Relaxed structures: P4/mmm MnPd(001) on I-43d Y2C3(100)

4 cells of MnPd(001) on 1 of Y2C3(100), with [1-10] along [001]; the film is strained by +2.3% and +2.3% in the plane and −2.5% along its normal. The learned potential PET-MAD placed the film on the substrate, for up to three pairs of terminations. DFT then relaxed up to 6 Å on each side of the interface, with the rest of the substrate held and the rest of the film rigid, and the same atoms of each slab alone.

The interface (36 C, 32 Mn, 32 Pd and 24 Y atoms), relaxed in r2SCAN+rVV10:
124
Lattice="8.2206 0 0 0 8.2206 0 0 0 40.32" pbc="T T F"
C 2.159 0.072 7.234
Y 8.058 7.52 7.391
Y 4.555 0.436 7.637
C 2.156 8.152 8.552
Y 1.766 2.403 8.682
Y 2.536 5.712 8.736
C 4.272 2.475 8.8
C 3.942 3.758 8.811
C 0.419 4.337 8.765
C 8.18 5.581 8.844
C 6.692 0.073 9.011
Y 6.683 2.548 9.475
Y 5.734 5.907 9.545
C 6.064 0.139 10.237
Y 0.422 7.828 10.626
Y 3.635 0.373 10.723
C 0.393 2.1 10.935
C 1.728 1.899 11.036
C 3.739 6.123 10.97
C 2.384 6.237 11.064
C 6.184 4.112 11.334
Y 0.423 4.541 11.449
Y 3.739 3.706 11.459
Y 6.564 1.68 12.646
C 6.16 4.125 12.693
Y 5.752 6.553 12.714
C 4.11 0.361 13.071
C 4.11 1.694 13.071
C 0 6.527 13.071
C 0 7.86 13.071
C 2.055 4.11 13.432
Y 1.642 1.642 13.484
Y 2.468 6.578 13.484
Y 4.525 3.735 14.697
Y 7.806 4.501 14.702
C 2.054 4.117 14.787
C 6.56 2.03 15.124
C 5.775 6.192 15.143
C 2.057 0.106 15.407
C 7.869 2.075 15.395
C 4.446 6.165 15.357
Y 4.528 0.451 15.501
Y 7.815 7.784 15.509
C 2.055 8.21 16.732
Y 1.638 2.436 16.772
Y 2.477 5.784 16.776
C 4.114 2.465 16.993
C 0.001 5.76 16.978
C 4.353 3.712 17.344
C 7.973 4.518 17.349
C 6.165 0.005 17.547
Y 5.736 5.767 17.634
Y 6.6 2.471 17.655
Y 3.74 0.49 18.623
Y 0.389 7.72 18.622
C 6.176 8.217 18.885
C 2.725 6.713 19.344
C 1.415 1.488 19.357
C 2.362 2.164 20.079
C 1.786 6.022 20.061
Mn 6.177 8.209 20.813
Mn 0.013 2.022 20.854
Mn 2.071 4.098 20.891
Mn 6.19 4.098 20.919
Mn 4.129 6.173 20.854
Mn 2.069 8.198 20.991
Mn 4.153 2.163 21.067
Mn 0.01 6.035 21.072
Pd 6.215 2.029 22.686
Pd 0.011 4.038 22.738
Pd 4.141 4.161 22.734
Pd 6.157 6.168 22.683
Pd 4.163 8.211 22.679
Pd 8.204 8.205 22.678
Pd 2.047 2.051 22.772
Pd 2.103 6.143 22.783
Mn 4.142 2.042 24.446
Mn 0.005 6.153 24.45
Mn 0.014 2.015 24.489
Mn 2.076 4.094 24.493
Mn 6.186 4.098 24.472
Mn 4.142 6.182 24.491
Mn 2.074 8.211 24.456
Mn 6.184 8.208 24.471
Pd 2.075 2.042 26.234
Pd 6.186 2.042 26.234
Pd 0.02 4.097 26.234
Pd 4.131 4.097 26.234
Pd 2.075 6.152 26.234
Pd 6.186 6.152 26.234
Pd 0.02 8.208 26.234
Pd 4.131 8.208 26.234
Mn 0.02 2.042 27.989
Mn 4.131 2.042 27.989
Mn 2.075 4.097 27.989
Mn 6.186 4.097 27.989
Mn 0.02 6.152 27.989
Mn 4.131 6.152 27.989
Mn 2.075 8.208 27.989
Mn 6.186 8.208 27.989
Pd 2.075 2.042 29.744
Pd 6.186 2.042 29.744
Pd 0.02 4.097 29.744
Pd 4.131 4.097 29.744
Pd 2.075 6.152 29.744
Pd 6.186 6.152 29.744
Pd 0.02 8.208 29.744
Pd 4.131 8.208 29.744
Mn 0.02 2.042 31.498
Mn 4.131 2.042 31.498
Mn 2.075 4.097 31.498
Mn 6.186 4.097 31.498
Mn 0.02 6.152 31.498
Mn 4.131 6.152 31.498
Mn 2.075 8.208 31.498
Mn 6.186 8.208 31.498
Pd 2.075 2.042 33.253
Pd 6.186 2.042 33.253
Pd 0.02 4.097 33.253
Pd 4.131 4.097 33.253
Pd 2.075 6.152 33.253
Pd 6.186 6.152 33.253
Pd 0.02 8.208 33.253
Pd 4.131 8.208 33.253

The strained slab of P4/mmm MnPd(001) alone (32 Mn and 32 Pd atoms), relaxed in r2SCAN+rVV10:
64
Lattice="8.2206 0 0 0 8.2206 0 0 0 25.6" pbc="T T F"
Mn 0.044 1.983 6.618
Mn 4.154 1.983 6.618
Mn 2.099 4.038 6.618
Mn 6.209 4.038 6.618
Mn 0.044 6.093 6.618
Mn 4.154 6.093 6.618
Mn 2.099 8.148 6.618
Mn 6.209 8.148 6.618
Pd 2.099 1.982 8.361
Pd 6.209 1.982 8.361
Pd 0.044 4.037 8.361
Pd 4.154 4.037 8.361
Pd 2.099 6.093 8.361
Pd 6.209 6.093 8.361
Pd 0.044 8.148 8.361
Pd 4.154 8.148 8.361
Mn 0.044 1.982 10.164
Mn 4.154 1.982 10.164
Mn 2.099 4.038 10.164
Mn 6.209 4.038 10.164
Mn 0.044 6.093 10.164
Mn 4.154 6.093 10.164
Mn 2.099 8.148 10.164
Mn 6.209 8.148 10.164
Pd 2.099 1.982 11.923
Pd 6.209 1.982 11.923
Pd 0.044 4.038 11.923
Pd 4.154 4.038 11.923
Pd 2.099 6.093 11.923
Pd 6.209 6.093 11.923
Pd 0.044 8.148 11.923
Pd 4.154 8.148 11.923
Mn 0.044 1.982 13.677
Mn 4.154 1.982 13.677
Mn 2.099 4.038 13.677
Mn 6.209 4.038 13.677
Mn 0.044 6.093 13.677
Mn 4.154 6.093 13.677
Mn 2.099 8.148 13.677
Mn 6.209 8.148 13.677
Pd 2.099 1.982 15.432
Pd 6.209 1.982 15.432
Pd 0.044 4.038 15.432
Pd 4.154 4.038 15.432
Pd 2.099 6.093 15.432
Pd 6.209 6.093 15.432
Pd 0.044 8.148 15.432
Pd 4.154 8.148 15.432
Mn 0.044 1.982 17.187
Mn 4.154 1.982 17.187
Mn 2.099 4.038 17.187
Mn 6.209 4.038 17.187
Mn 0.044 6.093 17.187
Mn 4.154 6.093 17.187
Mn 2.099 8.148 17.187
Mn 6.209 8.148 17.187
Pd 2.099 1.982 18.941
Pd 6.209 1.982 18.941
Pd 0.044 4.038 18.941
Pd 4.154 4.038 18.941
Pd 2.099 6.093 18.941
Pd 6.209 6.093 18.941
Pd 0.044 8.148 18.941
Pd 4.154 8.148 18.941

The interface (36 C, 32 Mn, 32 Pd and 24 Y atoms), relaxed in r2SCAN+rVV10:
124
Lattice="8.2206 0 0 0 8.2206 0 0 0 40.32" pbc="T T F"
C 6.604 1.637 7.048
C 7.754 2.011 7.42
C 2.134 8.033 7.471
Y 4.481 0.628 7.644
Y 7.898 7.802 7.721
C 1.969 0.031 8.758
Y 1.537 2.527 8.819
Y 2.501 5.798 8.908
C 3.807 3.763 8.997
C 0.306 4.609 9.051
C 4.079 2.503 9.311
C 8.166 5.856 9.264
C 5.821 8.176 9.41
Y 6.561 2.359 9.664
Y 5.7 5.741 9.748
C 6.178 8.147 10.732
Y 3.692 0.452 10.84
Y 0.46 7.822 10.896
C 0.32 2.101 11.049
C 3.724 6.129 11.145
C 1.655 2.048 11.258
C 2.398 6.357 11.261
C 6.151 4.168 11.581
Y 3.68 3.676 11.663
Y 0.388 4.523 11.658
Y 6.578 1.642 12.877
C 6.165 4.11 12.928
Y 5.753 6.578 12.877
C 4.11 0.361 13.29
C 4.11 1.694 13.29
C 0 6.527 13.29
C 0 7.86 13.29
Y 1.642 1.642 13.702
C 2.055 4.11 13.651
Y 2.468 6.578 13.702
Y 4.513 3.719 14.909
Y 7.829 4.503 14.922
C 2.059 4.149 15.009
C 6.554 1.988 15.348
C 5.801 6.248 15.348
C 7.883 2.074 15.496
C 4.479 6.146 15.508
Y 4.532 0.447 15.725
Y 7.803 7.786 15.719
C 2.062 8.155 15.687
Y 2.481 5.742 16.922
Y 1.633 2.407 16.973
C 2.129 8.199 17.026
C 4.099 2.481 17.212
C 0.016 5.786 17.27
C 4.388 3.733 17.52
C 7.988 4.529 17.557
C 6.158 0.032 17.756
Y 6.6 2.479 17.835
Y 5.715 5.788 17.838
Y 0.321 7.817 18.826
Y 3.692 0.6 18.858
C 6.114 0.081 19.092
C 1.379 1.561 19.531
C 2.237 2.443 20.168
Mn 6.115 0.221 21.012
Mn 8.203 2.281 20.983
Mn 1.991 4.363 21.015
Mn 4.003 6.366 20.97
Mn 6.119 4.371 21.081
Mn 4.029 2.442 21.208
Mn 1.936 0.289 21.273
Mn 8.13 6.355 21.338
Pd 4.077 0.244 22.818
Pd 6.123 2.305 22.82
Pd 8.09 0.28 22.898
Pd 8.161 4.298 22.878
Pd 4.048 4.415 22.904
Pd 2.029 6.392 22.867
Pd 6.041 6.426 22.894
Pd 1.963 2.346 22.977
Mn 1.989 0.245 24.622
Mn 4.063 2.303 24.615
Mn 6.099 4.357 24.638
Mn 8.144 6.413 24.622
Mn 6.073 0.266 24.653
Mn 8.128 2.301 24.675
Mn 1.983 4.386 24.672
Mn 4.032 6.448 24.67
Pd 4.036 0.259 26.412
Pd 8.146 0.259 26.412
Pd 1.981 2.314 26.412
Pd 6.091 2.314 26.412
Pd 4.036 4.369 26.412
Pd 8.146 4.369 26.412
Pd 1.981 6.424 26.412
Pd 6.091 6.424 26.412
Mn 1.981 0.259 28.166
Mn 6.091 0.259 28.166
Mn 4.036 2.314 28.166
Mn 8.146 2.314 28.166
Mn 1.981 4.369 28.166
Mn 6.091 4.369 28.166
Mn 4.036 6.424 28.166
Mn 8.146 6.424 28.166
Pd 4.036 0.259 29.921
Pd 8.146 0.259 29.921
Pd 1.981 2.314 29.921
Pd 6.091 2.314 29.921
Pd 4.036 4.369 29.921
Pd 8.146 4.369 29.921
Pd 1.981 6.424 29.921
Pd 6.091 6.424 29.921
Mn 1.981 0.259 31.675
Mn 6.091 0.259 31.675
Mn 4.036 2.314 31.675
Mn 8.146 2.314 31.675
Mn 1.981 4.369 31.675
Mn 6.091 4.369 31.675
Mn 4.036 6.424 31.675
Mn 8.146 6.424 31.675
Pd 4.036 0.259 33.43
Pd 8.146 0.259 33.43
Pd 1.981 2.314 33.43
Pd 6.091 2.314 33.43
Pd 4.036 4.369 33.43
Pd 8.146 4.369 33.43
Pd 1.981 6.424 33.43
Pd 6.091 6.424 33.43

The interface (36 C, 32 Mn, 32 Pd and 24 Y atoms), relaxed in r2SCAN+rVV10:
124
Lattice="8.2206 0 0 0 8.2206 0 0 0 40.32" pbc="T T F"
C 6.581 1.657 7.066
C 5.761 6.549 7.073
C 7.739 2.022 7.408
C 4.598 6.191 7.413
C 2.058 8.212 7.451
Y 4.532 0.466 7.626
Y 7.81 7.745 7.624
C 2.07 0.006 8.748
Y 1.525 2.493 8.79
Y 2.592 5.739 8.799
C 3.798 3.622 9.026
C 0.327 4.603 9.031
C 4.071 2.39 9.377
C 0.041 5.832 9.384
C 6.172 8.219 9.551
Y 6.571 2.431 9.657
Y 5.764 5.786 9.662
C 6.162 0 10.894
Y 3.689 0.425 10.866
Y 0.424 7.795 10.869
C 0.328 2.084 10.999
C 3.777 6.13 11.027
C 1.649 2.013 11.258
C 2.455 6.271 11.257
C 6.17 4.107 11.6
Y 3.683 3.689 11.668
Y 0.426 4.521 11.666
Y 6.578 1.642 12.891
C 6.165 4.11 12.943
Y 5.753 6.578 12.891
C 4.11 0.361 13.304
C 4.11 1.694 13.304
C 0 6.527 13.304
C 0 7.86 13.304
Y 1.663 1.663 13.711
C 2.054 4.114 13.688
Y 2.447 6.562 13.706
Y 4.491 3.72 14.929
Y 7.844 4.505 14.928
C 2.057 4.106 15.055
C 6.535 1.918 15.354
C 7.859 2.086 15.445
C 5.796 6.287 15.355
C 4.47 6.136 15.451
C 2.053 0.004 15.747
Y 4.541 0.433 15.729
Y 7.792 7.786 15.728
Y 1.628 2.451 16.939
Y 2.483 5.771 16.94
C 2.054 0 17.101
C 4.086 2.447 17.309
C 0.026 5.772 17.306
C 4.38 3.715 17.526
C 7.96 4.503 17.526
Y 6.613 2.451 17.829
Y 5.722 5.764 17.834
C 6.162 8.219 17.763
Y 3.792 0.454 18.829
Y 0.314 7.76 18.83
C 6.164 8.216 19.104
Mn 0.073 2.041 20.932
Mn 3.995 6.146 20.92
Mn 2.039 4.078 21.035
Mn 6.151 8.193 21.025
Mn 6.144 4.088 21.067
Mn 4.074 2.097 21.297
Mn 8.216 6.069 21.278
Mn 2.04 8.199 21.323
Pd 8.16 0.004 22.878
Pd 6.191 2.028 22.862
Pd 2.002 2.07 22.929
Pd 8.205 4.035 22.872
Pd 4.089 4.143 22.87
Pd 2.07 6.102 22.923
Pd 6.105 6.144 22.861
Pd 4.136 8.166 22.881
Mn 4.11 2.039 24.635
Mn 6.146 4.085 24.65
Mn 8.187 6.137 24.635
Mn 2.036 8.195 24.649
Mn 8.191 2.024 24.691
Mn 2.038 4.088 24.693
Mn 4.101 6.147 24.691
Mn 6.149 8.198 24.67
Pd 2.037 2.031 26.427
Pd 6.147 2.031 26.427
Pd 4.092 4.086 26.427
Pd 8.202 4.086 26.427
Pd 2.037 6.141 26.427
Pd 6.147 6.141 26.427
Pd 4.092 8.196 26.427
Pd 8.202 8.196 26.427
Mn 4.092 2.031 28.181
Mn 8.202 2.031 28.181
Mn 2.037 4.086 28.181
Mn 6.147 4.086 28.181
Mn 4.092 6.141 28.181
Mn 8.202 6.141 28.181
Mn 2.037 8.196 28.181
Mn 6.147 8.196 28.181
Pd 2.037 2.031 29.936
Pd 6.147 2.031 29.936
Pd 4.092 4.086 29.936
Pd 8.202 4.086 29.936
Pd 2.037 6.141 29.936
Pd 6.147 6.141 29.936
Pd 4.092 8.196 29.936
Pd 8.202 8.196 29.936
Mn 4.092 2.031 31.691
Mn 8.202 2.031 31.691
Mn 2.037 4.086 31.691
Mn 6.147 4.086 31.691
Mn 4.092 6.141 31.691
Mn 8.202 6.141 31.691
Mn 2.037 8.196 31.691
Mn 6.147 8.196 31.691
Pd 2.037 2.031 33.445
Pd 6.147 2.031 33.445
Pd 4.092 4.086 33.445
Pd 8.202 4.086 33.445
Pd 2.037 6.141 33.445
Pd 6.147 6.141 33.445
Pd 4.092 8.196 33.445
Pd 8.202 8.196 33.445
